Relaxed structures from a DFT study of trimethyl(pyrrolidino)silane adsorbed on bare Co(0001)

They can include metastable forms and reference structures, such as a clean host or a free molecule. Learned potentials proposed many of the starting structures, and made any amorphous part.

A slab (C7Co112H17NSi, net moment 200 μB), relaxed in r2SCAN+rVV10 with the first 56 atoms held:
138
Lattice="13.0347 0 0 -6.5174 11.2884 0 0 0 30" pbc="T T F"
Co 3.724 0.537 5
Co 10.242 0.537 5
Co -0.466 1.344 5
Co 6.052 1.344 5
Co 1.862 2.15 5
Co 8.38 2.15 5
Co 4.19 2.957 5
Co 10.707 2.957 5
Co 0 3.763 5
Co 6.517 3.763 5
Co 2.328 4.569 5
Co 8.845 4.569 5
Co -1.862 5.375 5
Co 4.655 5.375 5
Co 0.466 6.182 5
Co 6.983 6.182 5
Co -3.724 6.988 5
Co 2.793 6.988 5
Co -1.397 7.794 5
Co 5.121 7.794 5
Co 0.931 8.601 5
Co 7.448 8.601 5
Co -3.259 9.407 5
Co 3.259 9.407 5
Co -0.931 10.213 5
Co 5.586 10.213 5
Co -5.121 11.02 5
Co 1.397 11.02 5
Co 5.121 0.269 7.001
Co 11.638 0.269 7.001
Co 0.931 1.075 7.001
Co 7.448 1.075 7.001
Co 3.259 1.881 7.001
Co 9.776 1.881 7.001
Co -0.931 2.688 7.001
Co 5.586 2.688 7.001
Co 1.397 3.494 7.001
Co 7.914 3.494 7.001
Co 3.724 4.3 7.001
Co 10.242 4.3 7.001
Co -0.466 5.107 7.001
Co 6.052 5.107 7.001
Co 1.862 5.913 7.001
Co 8.38 5.913 7.001
Co -2.328 6.719 7.001
Co 4.19 6.719 7.001
Co 0 7.526 7.001
Co 6.517 7.526 7.001
Co -4.19 8.332 7.001
Co 2.328 8.332 7.001
Co -1.862 9.138 7.001
Co 4.655 9.138 7.001
Co 0.466 9.945 7.001
Co 6.983 9.945 7.001
Co -3.724 10.751 7.001
Co 2.793 10.751 7.001
Co -1.859 5.383 9.048
Co 5.13 7.802 9.05
Co 5.595 10.217 9.049
Co 3.732 0.539 9.053
Co 10.245 0.545 9.059
Co 6.059 1.35 9.065
Co -0.461 1.352 9.058
Co 1.871 2.159 9.059
Co 8.386 2.157 9.062
Co 4.198 2.964 9.062
Co 10.713 2.961 9.062
Co 0.007 3.767 9.059
Co 6.524 3.766 9.062
Co 2.335 4.575 9.064
Co 8.853 4.581 9.054
Co 4.66 5.381 9.061
Co 0.476 6.186 9.056
Co 6.987 6.183 9.052
Co -3.728 7.026 9.116
Co 2.8 6.996 9.063
Co -1.385 7.8 9.05
Co 0.941 8.611 9.059
Co 7.482 8.604 9.102
Co -3.27 9.397 9.108
Co 3.265 9.414 9.063
Co -0.928 10.22 9.054
Co -5.116 11.03 9.056
Co 1.402 11.027 9.063
Co 5.123 0.271 10.984
Co 11.635 0.278 10.972
Co 0.929 1.086 10.974
Co 7.452 1.078 10.991
Co 3.266 1.891 10.979
Co 9.777 1.884 10.99
Co -0.928 2.691 10.99
Co 5.591 2.69 10.991
Co 1.402 3.497 10.988
Co 7.918 3.491 10.983
Co 3.727 4.304 10.991
Co 10.246 4.296 10.975
Co -0.453 5.101 10.974
Co 6.048 5.105 10.978
Co 1.868 5.915 10.989
Co 8.377 5.905 10.981
Co -2.304 6.707 10.968
Co 4.19 6.721 10.984
Co 0.019 7.529 10.969
Co 6.512 7.524 10.965
Co 2.332 8.336 10.991
Co -1.843 9.142 10.973
Co 4.656 9.142 10.974
Co 0.474 9.951 10.985
Co 6.978 9.952 10.976
Co -3.722 10.765 10.982
Co 2.796 10.756 10.989
Co -4.182 8.349 11.315
H 8.302 6.198 13.043
H -1.908 6.303 13.18
H -1.981 8.741 13.239
H 6.116 10.068 13.235
H 2.352 0.138 13.308
N -4.026 8.155 13.582
C 8.52 6.777 13.957
C -2.571 8.198 13.987
H 5.874 8.479 13.96
C 6.32 9.462 14.129
C -2.148 6.754 14.159
C -4.085 11.052 14.337
H 7.572 6.824 14.499
H 9.62 5.017 14.602
Si -4.905 9.399 14.554
H -3.026 11.05 14.604
C -3.396 6.1 14.735
H -1.257 6.65 14.779
H -2.447 8.732 14.936
H 1.929 0.498 14.973
H 5.781 9.937 14.955
H -3.481 6.316 15.804
C -4.793 8.912 16.365
H 7.725 7.973 16.578
H -3.772 8.829 16.74
H -5.289 9.69 16.954

A slab (C7Co112H17NSi, net moment 200 μB), relaxed in r2SCAN+rVV10 with the first 56 atoms held:
138
Lattice="13.0347 0 0 -6.5174 11.2884 0 0 0 30" pbc="T T F"
Co 3.724 0.537 5
Co 10.242 0.537 5
Co -0.466 1.344 5
Co 6.052 1.344 5
Co 1.862 2.15 5
Co 8.38 2.15 5
Co 4.19 2.957 5
Co 10.707 2.957 5
Co 0 3.763 5
Co 6.517 3.763 5
Co 2.328 4.569 5
Co 8.845 4.569 5
Co -1.862 5.375 5
Co 4.655 5.375 5
Co 0.466 6.182 5
Co 6.983 6.182 5
Co -3.724 6.988 5
Co 2.793 6.988 5
Co -1.397 7.794 5
Co 5.121 7.794 5
Co 0.931 8.601 5
Co 7.448 8.601 5
Co -3.259 9.407 5
Co 3.259 9.407 5
Co -0.931 10.213 5
Co 5.586 10.213 5
Co -5.121 11.02 5
Co 1.397 11.02 5
Co 5.121 0.269 7.001
Co 11.638 0.269 7.001
Co 0.931 1.075 7.001
Co 7.448 1.075 7.001
Co 3.259 1.881 7.001
Co 9.776 1.881 7.001
Co -0.931 2.688 7.001
Co 5.586 2.688 7.001
Co 1.397 3.494 7.001
Co 7.914 3.494 7.001
Co 3.724 4.3 7.001
Co 10.242 4.3 7.001
Co -0.466 5.107 7.001
Co 6.052 5.107 7.001
Co 1.862 5.913 7.001
Co 8.38 5.913 7.001
Co -2.328 6.719 7.001
Co 4.19 6.719 7.001
Co 0 7.526 7.001
Co 6.517 7.526 7.001
Co -4.19 8.332 7.001
Co 2.328 8.332 7.001
Co -1.862 9.138 7.001
Co 4.655 9.138 7.001
Co 0.466 9.945 7.001
Co 6.983 9.945 7.001
Co -3.724 10.751 7.001
Co 2.793 10.751 7.001
Co 6.527 3.774 9.049
Co 2.802 6.999 9.048
Co -3.255 9.412 9.05
Co -5.113 11.023 9.047
Co 3.734 0.545 9.06
Co 10.244 0.547 9.06
Co 6.061 1.349 9.06
Co -0.458 1.355 9.058
Co 1.871 2.159 9.06
Co 8.386 2.157 9.063
Co 4.197 2.961 9.057
Co 10.714 2.963 9.062
Co 0.007 3.772 9.064
Co 2.331 4.577 9.059
Co 8.849 4.579 9.053
Co -1.853 5.381 9.061
Co 4.66 5.378 9.05
Co 0.471 6.191 9.063
Co 6.983 6.212 9.107
Co -3.712 6.993 9.056
Co -1.387 7.803 9.063
Co 5.158 7.796 9.107
Co 0.938 8.608 9.066
Co 7.435 8.586 9.112
Co 3.27 9.411 9.055
Co -0.923 10.22 9.063
Co 5.589 10.227 9.052
Co 1.403 11.025 9.062
Co 5.127 0.271 10.989
Co 11.635 0.286 10.973
Co 0.938 1.091 10.974
Co 7.453 1.077 10.99
Co 3.264 1.885 10.987
Co 9.778 1.886 10.991
Co -0.927 2.694 10.99
Co 5.592 2.682 10.973
Co 1.398 3.5 10.989
Co 7.916 3.497 10.974
Co 3.719 4.298 10.971
Co 10.251 4.299 10.979
Co -0.461 5.111 10.991
Co 6.048 5.105 10.976
Co 1.862 5.919 10.983
Co 8.393 5.909 10.985
Co -2.316 6.722 10.982
Co 4.186 6.718 10.963
Co 0.005 7.53 10.993
Co -4.171 8.338 10.975
Co 2.332 8.333 10.983
Co -1.853 9.145 10.984
Co 4.654 9.152 10.979
Co 0.471 9.948 10.992
Co 6.987 9.974 10.965
Co -3.714 10.758 10.97
Co 2.792 10.757 10.984
Co 6.528 7.521 11.321
H 4.822 8.924 13.047
H 5.42 4.495 13.233
H -4.494 8.543 13.233
H -5.911 10.531 13.191
H 8.441 5.103 13.312
N 6.557 7.773 13.581
H 4.26 5.617 13.945
C 5.337 8.578 13.96
C 7.745 8.617 13.984
C 5.209 5.104 14.121
C 7.21 10.021 14.166
C 8.264 5.431 14.344
H 4.605 7.965 14.492
H 9.102 6.068 14.635
Si 6.609 6.251 14.553
H 5.154 10.638 14.628
C 5.824 9.784 14.75
H -5.174 10.64 14.786
H 5.061 4.403 14.949
H 8.171 8.261 14.93
H 8.296 4.531 14.965
H 5.893 9.55 15.816
C 6.397 6.704 16.364
H 5.416 7.136 16.575
H 7.157 7.391 16.74
H 6.476 5.786 16.952

A slab (C7Co112H17NSi, net moment 200 μB), relaxed in r2SCAN+rVV10 with the first 56 atoms held:
138
Lattice="13.0347 0 0 -6.5174 11.2884 0 0 0 30" pbc="T T F"
Co 3.724 0.537 5
Co 10.242 0.537 5
Co -0.466 1.344 5
Co 6.052 1.344 5
Co 1.862 2.15 5
Co 8.38 2.15 5
Co 4.19 2.957 5
Co 10.707 2.957 5
Co 0 3.763 5
Co 6.517 3.763 5
Co 2.328 4.569 5
Co 8.845 4.569 5
Co -1.862 5.375 5
Co 4.655 5.375 5
Co 0.466 6.182 5
Co 6.983 6.182 5
Co -3.724 6.988 5
Co 2.793 6.988 5
Co -1.397 7.794 5
Co 5.121 7.794 5
Co 0.931 8.601 5
Co 7.448 8.601 5
Co -3.259 9.407 5
Co 3.259 9.407 5
Co -0.931 10.213 5
Co 5.586 10.213 5
Co -5.121 11.02 5
Co 1.397 11.02 5
Co 5.121 0.269 7.001
Co 11.638 0.269 7.001
Co 0.931 1.075 7.001
Co 7.448 1.075 7.001
Co 3.259 1.881 7.001
Co 9.776 1.881 7.001
Co -0.931 2.688 7.001
Co 5.586 2.688 7.001
Co 1.397 3.494 7.001
Co 7.914 3.494 7.001
Co 3.724 4.3 7.001
Co 10.242 4.3 7.001
Co -0.466 5.107 7.001
Co 6.052 5.107 7.001
Co 1.862 5.913 7.001
Co 8.38 5.913 7.001
Co -2.328 6.719 7.001
Co 4.19 6.719 7.001
Co 0 7.526 7.001
Co 6.517 7.526 7.001
Co -4.19 8.332 7.001
Co 2.328 8.332 7.001
Co -1.862 9.138 7.001
Co 4.655 9.138 7.001
Co 0.466 9.945 7.001
Co 6.983 9.945 7.001
Co -3.724 10.751 7.001
Co 2.793 10.751 7.001
Co -3.72 6.989 9.049
Co 1.403 11.026 9.05
Co 3.732 0.547 9.062
Co 10.251 0.545 9.064
Co -0.458 1.35 9.063
Co 6.059 1.344 9.055
Co 1.866 2.157 9.06
Co 8.389 2.156 9.062
Co 4.197 2.965 9.057
Co 10.717 2.961 9.061
Co 0.008 3.767 9.063
Co 6.526 3.77 9.059
Co 2.334 4.574 9.061
Co 8.853 4.571 9.058
Co -1.852 5.385 9.052
Co 4.662 5.382 9.063
Co 0.469 6.189 9.053
Co 6.985 6.189 9.058
Co 2.803 6.992 9.059
Co -1.399 7.829 9.117
Co 5.126 7.802 9.064
Co 0.944 8.605 9.05
Co 7.456 8.61 9.05
Co -3.226 9.411 9.098
Co 3.27 9.416 9.06
Co -0.943 10.206 9.105
Co 5.594 10.22 9.065
Co -5.111 11.023 9.053
Co 5.129 0.282 10.997
Co 11.644 0.273 10.991
Co 0.932 1.08 10.983
Co 7.46 1.081 10.974
Co 3.256 1.892 10.975
Co 9.784 1.884 10.991
Co -0.927 2.69 10.991
Co 5.594 2.701 10.972
Co 1.4 3.498 10.992
Co 7.919 3.497 10.988
Co 3.729 4.303 10.988
Co 10.245 4.293 10.979
Co -0.459 5.104 10.979
Co 6.052 5.111 10.99
Co 1.874 5.909 10.98
Co 8.369 5.908 10.969
Co -2.339 6.7 10.972
Co 4.195 6.723 10.99
Co 0.031 7.521 10.975
Co 6.516 7.529 10.986
Co -4.2 8.331 10.96
Co 2.349 8.337 10.973
Co 4.663 9.143 10.993
Co 6.986 9.948 10.982
Co 0.488 9.951 10.963
Co -3.727 10.753 10.98
Co 2.804 10.757 10.986
Co -1.852 9.134 11.271
H -2.494 6.825 12.975
H 0.061 7.68 13.029
H 4.931 0.835 13.127
H -4.358 10.415 13.397
N -1.723 8.711 13.56
H 6.408 0.089 13.77
C -2.585 7.532 13.825
H -3.638 7.812 13.883
C -0.367 8.201 13.907
C 5.37 0.334 14.004
H 0.318 9.023 14.129
C -3.985 10.46 14.427
Si -2.155 10.158 14.555
H 2.307 0.174 14.804
H 5.379 1.088 14.798
H 0.095 6.296 14.827
H -2.199 5.741 14.979
C -0.524 7.169 15.039
H -4.566 9.747 15.017
C -2.024 6.815 15.053
H -2.507 7.163 15.966
H -0.204 7.574 15.998
C -1.719 9.919 16.364
H -0.644 9.805 16.521
H -2.229 9.085 16.846
H -2.022 10.83 16.89

A slab (C7Co112H17NSi, net moment 200 μB), relaxed in r2SCAN+rVV10 with the first 56 atoms held:
138
Lattice="13.0347 0 0 -6.5174 11.2884 0 0 0 30" pbc="T T F"
Co 3.724 0.537 5
Co 10.242 0.537 5
Co -0.466 1.344 5
Co 6.052 1.344 5
Co 1.862 2.15 5
Co 8.38 2.15 5
Co 4.19 2.957 5
Co 10.707 2.957 5
Co 0 3.763 5
Co 6.517 3.763 5
Co 2.328 4.569 5
Co 8.845 4.569 5
Co -1.862 5.375 5
Co 4.655 5.375 5
Co 0.466 6.182 5
Co 6.983 6.182 5
Co -3.724 6.988 5
Co 2.793 6.988 5
Co -1.397 7.794 5
Co 5.121 7.794 5
Co 0.931 8.601 5
Co 7.448 8.601 5
Co -3.259 9.407 5
Co 3.259 9.407 5
Co -0.931 10.213 5
Co 5.586 10.213 5
Co -5.121 11.02 5
Co 1.397 11.02 5
Co 5.121 0.269 7.001
Co 11.638 0.269 7.001
Co 0.931 1.075 7.001
Co 7.448 1.075 7.001
Co 3.259 1.881 7.001
Co 9.776 1.881 7.001
Co -0.931 2.688 7.001
Co 5.586 2.688 7.001
Co 1.397 3.494 7.001
Co 7.914 3.494 7.001
Co 3.724 4.3 7.001
Co 10.242 4.3 7.001
Co -0.466 5.107 7.001
Co 6.052 5.107 7.001
Co 1.862 5.913 7.001
Co 8.38 5.913 7.001
Co -2.328 6.719 7.001
Co 4.19 6.719 7.001
Co 0 7.526 7.001
Co 6.517 7.526 7.001
Co -4.19 8.332 7.001
Co 2.328 8.332 7.001
Co -1.862 9.138 7.001
Co 4.655 9.138 7.001
Co 0.466 9.945 7.001
Co 6.983 9.945 7.001
Co -3.724 10.751 7.001
Co 2.793 10.751 7.001
Co 10.717 2.969 9.049
Co 8.848 4.572 9.047
Co 6.995 6.193 9.05
Co 0.933 8.603 9.049
Co -0.927 10.214 9.049
Co 3.729 0.548 9.057
Co 10.251 0.543 9.061
Co -0.459 1.351 9.065
Co 6.06 1.352 9.057
Co 1.866 2.157 9.063
Co 8.388 2.152 9.054
Co 4.194 2.964 9.063
Co 0.002 3.774 9.051
Co 6.518 3.77 9.054
Co 2.335 4.573 9.061
Co -1.867 5.413 9.112
Co 4.66 5.384 9.061
Co 0.476 6.188 9.053
Co -3.687 6.989 9.113
Co 2.804 6.995 9.059
Co -1.409 7.782 9.12
Co 5.129 7.802 9.065
Co 7.459 8.605 9.052
Co -3.253 9.418 9.055
Co 3.268 9.414 9.06
Co 5.594 10.22 9.064
Co -5.118 11.028 9.062
Co 1.406 11.026 9.059
Co 5.128 0.284 10.966
Co 11.643 0.272 10.991
Co 0.931 1.081 10.993
Co 7.454 1.078 10.985
Co 3.26 1.886 10.988
Co 9.782 1.879 10.976
Co -0.927 2.695 10.98
Co 5.587 2.694 10.986
Co 1.399 3.496 10.987
Co 7.908 3.486 10.957
Co 3.727 4.303 10.99
Co 10.24 4.296 10.971
Co -0.459 5.107 10.977
Co 6.048 5.111 10.976
Co 1.872 5.911 10.975
Co 8.376 5.908 10.973
Co 4.194 6.724 10.99
Co 0.013 7.527 10.987
Co 6.525 7.53 10.981
Co -4.19 8.34 10.978
Co 2.339 8.34 10.973
Co 4.662 9.142 10.991
Co -1.86 9.156 10.99
Co 0.474 9.95 10.962
Co 6.984 9.948 10.987
Co -3.73 10.762 10.974
Co 2.8 10.755 10.988
Co -2.32 6.733 11.4
H 8.054 5.366 13.132
H -1.479 9.973 13.074
H 9.802 3.865 13.157
H 0.75 7.424 13.156
H -1.144 4.946 13.543
H -4.288 7.608 13.569
N -2.356 6.7 13.671
C 9.807 4.477 14.075
C 8.634 5.468 14.065
C -1.824 9.649 14.067
H -2.907 9.787 14.104
C -1.966 5.332 14.151
C -3.767 6.851 14.161
C 0.476 7.529 14.214
Si -1.316 7.919 14.517
H 1.098 8.335 14.615
H 0.767 6.6 14.711
H -1.373 10.346 14.782
H 9.76 3.769 14.904
H 7.924 5.301 14.875
H -1.62 5.379 15.191
H -3.769 7.178 15.208
C -1.575 7.804 16.377
H -2.519 8.246 16.702
H -1.51 6.797 16.791
H -0.775 8.39 16.84

A slab (C7Co112H17NSi, net moment 200 μB), relaxed in r2SCAN+rVV10 with the first 56 atoms held:
138
Lattice="13.0347 0 0 -6.5174 11.2884 0 0 0 30" pbc="T T F"
Co 3.724 0.537 5
Co 10.242 0.537 5
Co -0.466 1.344 5
Co 6.052 1.344 5
Co 1.862 2.15 5
Co 8.38 2.15 5
Co 4.19 2.957 5
Co 10.707 2.957 5
Co 0 3.763 5
Co 6.517 3.763 5
Co 2.328 4.569 5
Co 8.845 4.569 5
Co -1.862 5.375 5
Co 4.655 5.375 5
Co 0.466 6.182 5
Co 6.983 6.182 5
Co -3.724 6.988 5
Co 2.793 6.988 5
Co -1.397 7.794 5
Co 5.121 7.794 5
Co 0.931 8.601 5
Co 7.448 8.601 5
Co -3.259 9.407 5
Co 3.259 9.407 5
Co -0.931 10.213 5
Co 5.586 10.213 5
Co -5.121 11.02 5
Co 1.397 11.02 5
Co 5.121 0.269 7.001
Co 11.638 0.269 7.001
Co 0.931 1.075 7.001
Co 7.448 1.075 7.001
Co 3.259 1.881 7.001
Co 9.776 1.881 7.001
Co -0.931 2.688 7.001
Co 5.586 2.688 7.001
Co 1.397 3.494 7.001
Co 7.914 3.494 7.001
Co 3.724 4.3 7.001
Co 10.242 4.3 7.001
Co -0.466 5.107 7.001
Co 6.052 5.107 7.001
Co 1.862 5.913 7.001
Co 8.38 5.913 7.001
Co -2.328 6.719 7.001
Co 4.19 6.719 7.001
Co 0 7.526 7.001
Co 6.517 7.526 7.001
Co -4.19 8.332 7.001
Co 2.328 8.332 7.001
Co -1.862 9.138 7.001
Co 4.655 9.138 7.001
Co 0.466 9.945 7.001
Co 6.983 9.945 7.001
Co -3.724 10.751 7.001
Co 2.793 10.751 7.001
Co -0.464 1.352 9.049
Co 1.869 2.16 9.05
Co 8.385 2.156 9.047
Co 5.128 7.799 9.047
Co 3.725 0.537 9.061
Co 10.249 0.54 9.056
Co 6.059 1.344 9.053
Co 4.194 2.963 9.051
Co 10.706 2.97 9.055
Co 0.003 3.775 9.058
Co 6.522 3.763 9.051
Co 2.335 4.58 9.057
Co 8.847 4.602 9.112
Co -1.86 5.387 9.063
Co 4.665 5.386 9.054
Co 0.471 6.185 9.06
Co 7.021 6.179 9.103
Co -3.742 6.991 9.124
Co 2.797 6.996 9.062
Co -1.4 7.791 9.059
Co 0.934 8.603 9.062
Co 7.453 8.613 9.081
Co -3.258 9.412 9.072
Co 3.267 9.412 9.062
Co -0.924 10.217 9.053
Co 5.602 10.218 9.073
Co -5.117 11.025 9.081
Co 1.407 11.021 9.063
Co 5.125 0.274 10.974
Co 11.642 0.27 10.981
Co 0.923 1.124 10.963
Co 7.456 1.066 10.98
Co 3.265 1.891 10.971
Co 9.784 1.883 10.964
Co -0.928 2.688 10.967
Co 5.579 2.675 10.965
Co 1.397 3.508 10.981
Co 7.912 3.46 10.963
Co 3.713 4.307 10.975
Co 10.27 4.3 11.006
Co -0.453 5.119 10.991
Co 6.033 5.089 10.971
Co 1.863 5.922 10.989
Co -2.341 6.708 11.038
Co 4.186 6.728 10.978
Co 0 7.528 10.981
Co 6.493 7.513 10.964
Co 2.332 8.337 10.99
Co -4.184 8.375 11.044
Co -1.819 9.125 10.959
Co 4.663 9.148 10.981
Co 0.472 9.947 10.987
Co -3.716 10.772 11.03
Co 2.803 10.75 10.99
Co 7 9.95 11.057
Co 8.342 5.891 11.278
C -4.621 9.821 12.67
H -3.966 10.637 13.046
Si -2.991 5.673 13.138
H -4.217 8.898 13.11
H -5.611 9.996 13.133
H 5.647 4.402 13.214
H 7.884 3.514 13.294
N 8.247 5.625 13.407
H 10.384 3.171 13.608
H 5.455 6.654 13.686
H 7.611 7.628 13.722
H -1.21 4.141 13.905
H -2.533 8.062 13.938
C -2.299 4.129 13.994
C 7.678 4.368 13.954
C 6.196 4.655 14.136
H -1.168 6.977 14.144
C 7.565 6.663 14.218
C -2.256 7.045 14.212
C 6.125 6.169 14.403
H 5.759 4.05 14.931
H 8.144 4.149 14.925
H 10.478 4.191 15.059
H 8.066 6.751 15.191
H -2.542 6.868 15.255
H 5.76 6.403 15.403

The free adsorbate (C7H17NSi), relaxed in r2SCAN+rVV10:
26
C7H17NSi
Si -0.721 1.021 0.227
C -2.404 0.909 -0.576
H -2.906 -0.027 -0.321
H -3.051 1.725 -0.244
H -2.328 0.96 -1.664
C -0.947 0.979 2.09
H -1.435 0.056 2.412
H 0.014 1.041 2.607
H -1.562 1.813 2.439
C 0.15 2.606 -0.24
H -0.443 3.473 0.061
H 1.122 2.691 0.251
H 0.313 2.669 -1.318
C 2.058 -1.69 -0.862
C 0.969 -2.558 -0.236
C -0.276 -1.677 -0.361
N 0.233 -0.298 -0.34
C 1.698 -0.304 -0.338
H 3.069 -1.996 -0.592
H 1.972 -1.707 -1.952
H 0.849 -3.528 -0.72
H 1.2 -2.732 0.819
H -0.805 -1.883 -1.301
H -0.984 -1.871 0.455
H 2.12 -0.168 0.672
H 2.094 0.497 -0.968

A slab (C7Co112H17NSi, net moment 186.5 μB), relaxed in rev-vdW-DF2 with the first 56 atoms held:
138
Lattice="13.0856 0 0 -6.5428 11.3324 0 0 0 30.117" pbc="T T F"
Co 3.738 0.539 5.019
Co 10.282 0.539 5.019
Co -0.468 1.349 5.019
Co 6.076 1.349 5.019
Co 1.869 2.158 5.019
Co 8.413 2.158 5.019
Co 4.206 2.969 5.019
Co 10.749 2.969 5.019
Co 0 3.778 5.019
Co 6.542 3.778 5.019
Co 2.337 4.587 5.019
Co 8.879 4.587 5.019
Co -1.869 5.396 5.019
Co 4.673 5.396 5.019
Co 0.468 6.206 5.019
Co 7.01 6.206 5.019
Co -3.739 7.015 5.019
Co 2.804 7.015 5.019
Co -1.402 7.824 5.019
Co 5.141 7.824 5.019
Co 0.935 8.634 5.019
Co 7.477 8.634 5.019
Co -3.272 9.444 5.019
Co 3.272 9.444 5.019
Co -0.935 10.253 5.019
Co 5.608 10.253 5.019
Co -5.141 11.063 5.019
Co 1.402 11.063 5.019
Co 5.141 0.27 7.028
Co 11.683 0.27 7.028
Co 0.935 1.079 7.028
Co 7.477 1.079 7.028
Co 3.272 1.888 7.028
Co 9.814 1.888 7.028
Co -0.935 2.698 7.028
Co 5.608 2.698 7.028
Co 1.402 3.508 7.028
Co 7.945 3.508 7.028
Co 3.738 4.317 7.028
Co 10.282 4.317 7.028
Co -0.468 5.127 7.028
Co 6.076 5.127 7.028
Co 1.869 5.936 7.028
Co 8.413 5.936 7.028
Co -2.337 6.745 7.028
Co 4.206 6.745 7.028
Co 0 7.555 7.028
Co 6.542 7.555 7.028
Co -4.206 8.364 7.028
Co 2.337 8.364 7.028
Co -1.869 9.174 7.028
Co 4.673 9.174 7.028
Co 0.468 9.984 7.028
Co 7.01 9.984 7.028
Co -3.739 10.793 7.028
Co 2.804 10.793 7.028
Co 3.748 0.538 9.069
Co 10.287 0.54 9.073
Co -0.461 1.351 9.071
Co 6.084 1.351 9.076
Co 1.878 2.16 9.071
Co 8.42 2.16 9.075
Co 4.215 2.969 9.075
Co 10.756 2.966 9.074
Co 0.008 3.776 9.072
Co 6.55 3.777 9.074
Co 2.345 4.587 9.076
Co 8.888 4.591 9.07
Co -1.865 5.395 9.063
Co 4.68 5.397 9.074
Co 0.477 6.205 9.069
Co 7.017 6.206 9.069
Co -3.741 7.042 9.114
Co 2.812 7.017 9.075
Co -1.394 7.827 9.066
Co 5.148 7.827 9.066
Co 0.944 8.637 9.071
Co 7.508 8.632 9.108
Co -3.28 9.428 9.114
Co 3.276 9.445 9.075
Co -0.929 10.256 9.07
Co 5.616 10.252 9.065
Co -5.134 11.063 9.071
Co 1.408 11.065 9.076
Co 5.15 0.275 11.014
Co 11.685 0.277 11.007
Co 0.937 1.09 11.006
Co 7.485 1.082 11.022
Co 3.281 1.899 11.012
Co 9.819 1.89 11.021
Co -0.928 2.7 11.02
Co 5.616 2.701 11.021
Co 1.411 3.509 11.019
Co 7.952 3.504 11.017
Co 3.745 4.321 11.022
Co 10.291 4.308 11.007
Co -0.452 5.12 11.007
Co 6.076 5.124 11.012
Co 1.878 5.937 11.02
Co 8.414 5.923 11.01
Co -2.31 6.729 10.994
Co 4.21 6.747 11.017
Co 6.535 7.549 10.997
Co 0.021 7.556 11.001
Co 2.343 8.367 11.021
Co -1.842 9.18 11.004
Co 4.674 9.176 11.005
Co 0.479 9.988 11.017
Co 7.006 9.994 11.007
Co -3.731 10.814 11.012
Co 2.81 10.796 11.019
Co -4.197 8.384 11.259
H 8.348 6.263 13.057
H -1.901 6.348 13.208
H -1.98 8.783 13.231
H 6.164 10.082 13.249
H 2.452 0.134 13.327
N -4.032 8.219 13.628
C 8.563 6.838 13.988
C -2.568 8.255 14.007
H 5.898 8.547 14.105
C -2.149 6.806 14.192
C 6.364 9.541 14.194
C -4.07 11.13 14.381
H 7.604 6.878 14.53
H 9.662 5.059 14.622
Si -4.903 9.474 14.612
H -3.02 11.136 14.71
C -3.403 6.149 14.765
H -1.253 6.702 14.821
H -2.417 8.813 14.949
H 1.93 0.561 14.964
H 5.835 10.092 14.99
H -3.49 6.356 15.844
C -4.774 8.988 16.432
H 7.792 8.044 16.652
H -3.739 8.9 16.791
H -5.261 9.773 17.032
